Monoclinic Fe2BiSb3F16 from first principles

Fe2BiSb3F16 was derived from FeBi2F8 (C2/m; itself a constructed crystal) by replacing 75% of the Bi by Sb in an ordered pattern. The last HSE06 run on this cell left a force of 0.18 eV/Å, so it isn't at rest in the electronic state that this run found.

HSE06: hybrid DFT, gave the structure
r2SCAN: meta-GGA DFT, relaxed for itself

Computing times, on virtual CPUs of a shared AMD EPYC server
Method | k-points | One run
HSE06 | 4×4×4 | 3.4 min on 12 CPUs
r2SCAN | 4×4×4 | 2.9 min on 2 CPUs
PBEsol+DMFT (w2dynamics) | 6×6×6 | not given
One run is the wall time to compute the 22-atom cell from scratch, at fixed geometry with those k-points, plus any analysis of its bands, orbitals and charges, which differs between methods. DMFT's k-points and times are for primitive cells, which can have fewer atoms, and one run covers its bands and all the iterations of its loop.

Spin-orbit coupling is left out of the properties listed below, though the crystal holds Bi and Sb. Bulk Fe2BiSb3F16 was computed with parallel spins. At its relaxed geometry under PBEsol, one antiparallel start ends within 15 meV per magnetic atom, so the true order is left open.

Method | Band gap (eV) | Formation energy (eV/atom) | Spin moment per atom (μB) | Volume per atom (Å³)
HSE06 | 3.62 | −2.418 | 0.36 | 15.37
r2SCAN | 1.09 | −2.435 | 0.36 | 14.69

PBEsol in a DFT program disagrees on the band gap, giving 0.12 eV. Dynamical mean-field theory (PBEsol+DMFT in w2dynamics; U = 7.2 eV and J = 0.82 eV on Fe d; a static U of 12 eV on F p and 2 eV on Sb p) describes the paramagnet at 600 K. Such results depend on U and J, and a gap is typically 0.6 eV off. The paramagnet is an insulator, whose states are 97% Fe d just below the gap and 4% just above. It has a gap of about 3.9 eV and unscreened d moments of up to 3.9 μB.

At 0 K, the machine-learned potential PET-OMat-S finds no imaginary vibration at the zone centre. Its HSE06 energy of mixing from FeBi2F8 and FeSb2F8 in the C2/m structure is +9 meV/atom.

The crystal is monoclinic, Cm (No. 8), with a = 11.591 Å, b = 7.151 Å, c = 9.746 Å, β = 123.1°. Its sites are F 2a (0.6217, 0, 0.762), 2a (0.1216, 0, 0.257), 2a (0.8775, 0, 0.738), 2a (0.3767, 0, 0.253), 2a (0.9483, 0, 0.350), 2a (0.4431, 0, 0.846), 2a (0.5574, 0, 0.150), 2a (0.0585, 0, 0.656), 4b (0.3896, 0.208, 0.532), 4b (0.3779, 0.304, 0.015), 4b (0.1186, 0.200, 0.973), 4b (0.1166, 0.293, 0.475); Fe 2a (0.9964, 0, 0.996), 2a (0.5038, 0, 0.505); Sb 2a (0.6470, 0, 0.983), 2a (0.1522, 0, 0.479), 2a (0.8529, 0, 0.519); Bi 2a (0.3375, 0, 0.015).